Relaxed structures: CuAu(101) on LaScO3(100) (orthorhombic perovskite structure)

The metal film is strained to fit the substrate, and the learned potential PET-MAD placed it. DFT then relaxed the substrate's upper half and the film's two nearest planes, with the rest of the film rigid.

The substrate's slab alone (16 La, 48 O and 16 Sc atoms), relaxed in r2SCAN+rVV10:
80
Lattice="0 5.6646 0 -16.1427 0 0 0 0 30.3285" pbc="T T F"
O -16.024 0.891 5.5
O -12.227 0.891 5.501
O -7.952 0.891 5.5
O -4.155 0.891 5.501
O -14.126 3.338 6.114
O -6.054 3.338 6.114
La -10.09 0.109 6.211
La -2.018 0.109 6.211
Sc -16.042 2.668 6.434
Sc -12.209 2.668 6.433
Sc -7.97 2.668 6.434
Sc -4.138 2.668 6.433
O -10.089 2.457 6.499
O -2.018 2.457 6.499
La -14.126 5.635 6.536
La -6.055 5.635 6.536
O -11.725 4.466 7.526
O -8.454 4.466 7.526
O -3.653 4.466 7.526
O -0.382 4.466 7.526
O -15.73 1.718 8.153
O -12.518 1.719 8.154
O -7.659 1.718 8.153
O -4.447 1.719 8.154
La -10.09 2.933 8.971
La -2.019 2.933 8.971
O -14.125 5.099 9.076
O -6.054 5.099 9.076
Sc -16.12 5.636 9.234
Sc -12.13 5.636 9.233
Sc -8.049 5.636 9.234
Sc -4.059 5.636 9.233
O -10.089 0.529 9.326
O -2.018 0.529 9.326
La -14.125 2.774 9.602
La -6.054 2.774 9.602
O -11.69 3.99 10.446
O -8.489 3.99 10.446
O -3.618 3.99 10.446
O -0.418 3.99 10.446
O -15.725 1.158 10.974
O -12.525 1.158 10.974
O -7.654 1.158 10.974
O -4.453 1.158 10.974
La -10.09 5.606 11.819
La -2.019 5.606 11.819
O -14.126 3.361 12.096
O -6.054 3.361 12.096
Sc -12.085 2.803 12.186
Sc -8.095 2.803 12.186
Sc -4.013 2.803 12.186
Sc -0.024 2.803 12.186
O -10.09 2.267 12.344
O -2.019 2.267 12.344
La -14.125 0.102 12.449
La -6.053 0.102 12.449
O -8.485 4.549 13.267
O -0.414 4.549 13.267
O -11.697 4.551 13.266
O -3.626 4.551 13.266
O -15.762 1.632 13.892
O -12.49 1.633 13.892
O -7.69 1.632 13.892
O -4.419 1.633 13.892
La -10.089 2.802 14.883
La -2.017 2.802 14.883
O -14.126 5.29 14.921
O -6.054 5.29 14.921
Sc -12.006 5.5 14.986
Sc -8.174 5.5 14.986
Sc -3.935 5.5 14.986
Sc -0.102 5.5 14.986
La -14.125 2.941 15.206
La -6.054 2.941 15.206
O -10.09 0.505 15.306
O -2.018 0.505 15.306
O -11.988 3.723 15.918
O -8.191 3.723 15.918
O -3.917 3.723 15.918
O -0.119 3.723 15.918

The strained film alone (28 Au and 28 Cu atoms), relaxed in r2SCAN+rVV10:
56
Lattice="0 5.6646 0 -16.1427 0 0 0 0 30.3285" pbc="T T F"
Au -5.63 0.023 18.172
Cu -1.006 0.515 18.249
Au -12.548 0.832 18.172
Cu -7.925 1.324 18.249
Au -3.323 1.641 18.172
Cu -14.843 2.133 18.249
Au -10.242 2.45 18.172
Cu -5.619 2.943 18.249
Au -1.017 3.259 18.172
Cu -12.537 3.752 18.249
Au -7.936 4.069 18.172
Cu -3.313 4.561 18.249
Au -14.854 4.878 18.172
Cu -10.231 5.37 18.249
Au -8.768 0.036 20.422
Cu -4.167 0.435 20.379
Au -15.686 0.845 20.422
Cu -11.085 1.244 20.379
Au -6.462 1.655 20.422
Cu -1.861 2.054 20.379
Au -13.38 2.464 20.422
Cu -8.779 2.863 20.379
Au -4.156 3.273 20.422
Cu -15.697 3.672 20.379
Au -11.074 4.082 20.422
Cu -6.473 4.481 20.379
Au -1.85 4.891 20.422
Cu -13.391 5.291 20.379
Au -11.991 0.091 22.596
Cu -7.378 0.496 22.596
Au -2.766 0.9 22.596
Cu -14.297 1.305 22.596
Au -9.684 1.709 22.596
Cu -5.072 2.114 22.596
Au -0.46 2.519 22.596
Cu -11.991 2.923 22.596
Au -7.378 3.328 22.596
Cu -2.766 3.733 22.596
Au -14.297 4.137 22.596
Cu -9.684 4.542 22.596
Au -5.072 4.946 22.596
Cu -0.46 5.351 22.596
Au -15.204 0.064 24.812
Cu -10.592 0.469 24.811
Au -5.979 0.874 24.812
Cu -1.367 1.278 24.811
Au -12.898 1.683 24.812
Cu -8.286 2.087 24.811
Au -3.673 2.492 24.812
Cu -15.204 2.897 24.811
Au -10.592 3.301 24.812
Cu -5.979 3.706 24.811
Au -1.367 4.111 24.812
Cu -12.898 4.515 24.811
Au -8.286 4.92 24.812
Cu -3.673 5.324 24.811
